Relaxed structures: Fm-3m LiBr(100) on I4/mmm BaO2(001)

5 cells of LiBr(100) on 5 of BaO2(001), with [03-1] along [120]; the film is strained by −1.5% and −1.5% in the plane and +1.2% along its normal. The learned potential PET-MAD placed the film on the substrate, for up to three pairs of terminations. DFT then relaxed up to 6 Å on each side of the interface, with the rest of the substrate held and the rest of the film rigid, and the same atoms of each slab alone.

The interface (30 Ba, 35 Br, 35 Li and 60 O atoms), relaxed in r2SCAN+rVV10:
160
Lattice="3.7904 7.5807 0 -7.5807 3.7904 0 0 0 51.2" pbc="T T F"
O -3.794 3.781 6.664
O -0.004 3.781 6.664
O -3.794 7.572 6.664
O -0.004 7.572 6.664
O 3.787 7.572 6.664
Ba -1.901 1.881 7.422
Ba -5.691 5.672 7.422
Ba -1.901 5.672 7.422
Ba 1.89 5.672 7.422
Ba -1.901 9.462 7.422
O -3.797 3.783 8.157
O -0.006 3.783 8.157
O -3.797 7.573 8.157
O -0.006 7.573 8.157
O 3.784 7.573 8.157
O -1.898 1.896 10.06
O -5.688 5.687 10.06
O -1.898 5.687 10.06
O 1.892 5.687 10.06
O -1.898 9.477 10.06
Ba -3.794 3.784 10.802
Ba -0.003 3.784 10.802
Ba -3.794 7.574 10.802
Ba -0.003 7.574 10.802
Ba 3.787 7.574 10.802
O -1.895 1.895 11.539
O -5.686 5.686 11.539
O -1.895 5.686 11.539
O 1.895 5.686 11.539
O -1.895 9.476 11.539
O 0 0 13.456
O -3.79 3.79 13.456
O 0 3.79 13.456
O -3.79 7.581 13.456
O 0 7.581 13.456
Ba -1.895 1.895 14.201
Ba -5.686 5.686 14.201
Ba -1.895 5.686 14.201
Ba 1.895 5.686 14.201
Ba -1.895 9.476 14.201
O 0 0 14.946
O -3.79 3.79 14.946
O 0 3.79 14.946
O -3.79 7.581 14.946
O 0 7.581 14.946
O -1.895 1.895 16.862
O -5.686 5.686 16.862
O -1.895 5.686 16.862
O 1.895 5.686 16.862
O -1.895 9.476 16.862
Ba 0 0 17.607
Ba -3.79 3.79 17.607
Ba 0 3.79 17.607
Ba -3.79 7.581 17.607
Ba 0 7.581 17.607
O -1.895 1.895 18.352
O -5.686 5.686 18.352
O -1.895 5.686 18.352
O 1.895 5.686 18.352
O -1.895 9.476 18.352
O 0 0 20.269
O -3.79 3.79 20.269
O 0 3.79 20.269
O -3.79 7.581 20.269
O 0 7.581 20.269
Ba -1.889 1.895 21.011
Ba -5.686 5.691 21.01
Ba -1.895 5.678 21.01
Ba 1.889 5.684 21.011
Ba -1.895 9.475 20.996
O -3.812 3.771 21.75
O 0 3.792 21.746
O -3.769 7.602 21.749
O -0.02 7.603 21.749
O -3.769 11.35 21.75
O -1.865 1.893 23.63
O -5.68 5.719 23.63
O -1.9 5.659 23.63
O 1.866 5.694 23.63
O -1.896 9.479 23.834
Ba -0.023 0.015 24.403
Ba -3.775 3.813 24.401
Ba 0.001 3.791 24.407
Ba -3.804 7.558 24.402
Ba 0.023 7.568 24.402
O -1.912 1.894 25.117
O -5.682 5.669 25.116
O -1.897 5.705 25.117
O 1.914 5.69 25.117
O -1.892 9.48 25.314
Li -1.895 9.483 27.2
Br 0.002 3.803 27.895
Br -5.276 4.535 27.965
Br -2.303 6.86 27.962
Br 0.734 9.08 27.964
Br -4.522 9.897 27.963
Li -0.423 1.169 28.233
Li -2.635 4.229 28.233
Li 0.429 6.439 28.234
Li -4.944 7.167 28.234
Li -5.311 4.488 30.704
Li -2.267 6.91 30.709
Li 0.686 9.117 30.705
Li -4.473 9.863 30.705
Br -0.389 1.167 30.789
Li 0.002 3.804 30.834
Br -2.635 4.194 30.789
Br 0.392 6.44 30.789
Br -4.943 7.203 30.789
Br -1.894 9.489 30.836
Li -0.377 1.151 33.536
Br -3.03 1.53 33.536
Br 0.002 3.804 33.536
Li -2.651 4.183 33.536
Br -5.305 4.562 33.536
Br 3.034 6.078 33.536
Li 0.381 6.457 33.536
Br -2.272 6.836 33.536
Li -4.926 7.215 33.536
Li -1.893 9.489 33.536
Br -0.377 1.151 36.29
Li -3.03 1.53 36.29
Li 0.002 3.804 36.29
Br -2.651 4.183 36.29
Li -5.305 4.562 36.29
Li 3.034 6.078 36.29
Br 0.381 6.457 36.29
Li -2.272 6.836 36.29
Br -4.926 7.215 36.29
Br -1.893 9.489 36.29
Li -0.377 1.151 39.045
Br -3.03 1.53 39.045
Br 0.002 3.804 39.045
Li -2.651 4.183 39.045
Br -5.305 4.562 39.045
Br 3.034 6.078 39.045
Li 0.381 6.457 39.045
Br -2.272 6.836 39.045
Li -4.926 7.215 39.045
Li -1.893 9.489 39.045
Br -0.372 1.148 41.752
Li -3.017 1.535 41.84
Li 0.016 3.809 41.84
Br -2.646 4.181 41.752
Li -5.291 4.567 41.84
Br 0.386 6.455 41.752
Li -2.259 6.841 41.84
Br -4.92 7.213 41.752
Br -1.888 9.487 41.752
Li -4.533 9.874 41.84
Li -0.379 1.153 44.324
Li -2.653 4.185 44.324
Li 0.379 6.459 44.324
Li -4.927 7.217 44.324
Li -1.895 9.492 44.324
Br -3.033 1.528 44.571
Br 0 3.802 44.571
Br -5.307 4.56 44.571
Br 3.032 6.076 44.571
Br -2.274 6.834 44.571

The strained slab of Fm-3m LiBr(100) alone (35 Br and 35 Li atoms), relaxed in r2SCAN+rVV10:
70
Lattice="3.7904 7.5807 0 -7.5807 3.7904 0 0 0 30.24" pbc="T T F"
Br -3.025 1.531 6.836
Br 0.002 3.804 6.836
Br -5.303 4.562 6.835
Br 3.033 6.077 6.839
Br -2.272 6.837 6.833
Li -0.381 1.153 7.091
Li -2.657 4.187 7.09
Li 0.379 6.458 7.089
Li -4.936 7.219 7.088
Li -1.885 9.485 7.095
Li -3.029 1.531 9.563
Li -0.003 3.806 9.557
Li -5.303 4.569 9.555
Li 3.035 6.081 9.554
Li -2.274 6.84 9.552
Br -0.377 1.154 9.662
Br -2.649 4.184 9.662
Br 0.382 6.461 9.663
Br -4.926 7.216 9.662
Br -1.895 9.492 9.659
Li -0.378 1.154 12.372
Br -3.031 1.533 12.372
Br 0.001 3.807 12.372
Li -2.652 4.186 12.372
Br -5.305 4.565 12.372
Br 3.034 6.081 12.372
Li 0.38 6.46 12.372
Br -2.273 6.839 12.372
Li -4.926 7.218 12.372
Li -1.894 9.493 12.372
Br -0.378 1.154 15.126
Li -3.031 1.533 15.126
Li 0.001 3.807 15.126
Br -2.652 4.186 15.126
Li -5.305 4.565 15.126
Li 3.034 6.081 15.126
Br 0.38 6.46 15.126
Li -2.273 6.839 15.126
Br -4.926 7.218 15.126
Br -1.894 9.493 15.126
Li -0.378 1.154 17.881
Br -3.031 1.533 17.881
Br 0.001 3.807 17.881
Li -2.652 4.186 17.881
Br -5.305 4.565 17.881
Br 3.034 6.081 17.881
Li 0.38 6.46 17.881
Br -2.273 6.839 17.881
Li -4.926 7.218 17.881
Li -1.894 9.493 17.881
Br -0.372 1.151 20.588
Br -2.647 4.184 20.588
Br 0.386 6.458 20.588
Br -4.921 7.216 20.588
Br -1.889 9.49 20.588
Li -3.017 1.538 20.676
Li 0.015 3.812 20.676
Li -5.291 4.57 20.676
Li -2.259 6.845 20.676
Li -4.533 9.877 20.676
Li -0.379 1.156 23.16
Li -2.654 4.188 23.16
Li 0.379 6.462 23.16
Li -4.928 7.221 23.16
Li -1.896 9.495 23.16
Br -3.033 1.531 23.407
Br -0.001 3.805 23.407
Br -5.307 4.563 23.407
Br 3.032 6.079 23.407
Br -2.275 6.837 23.407
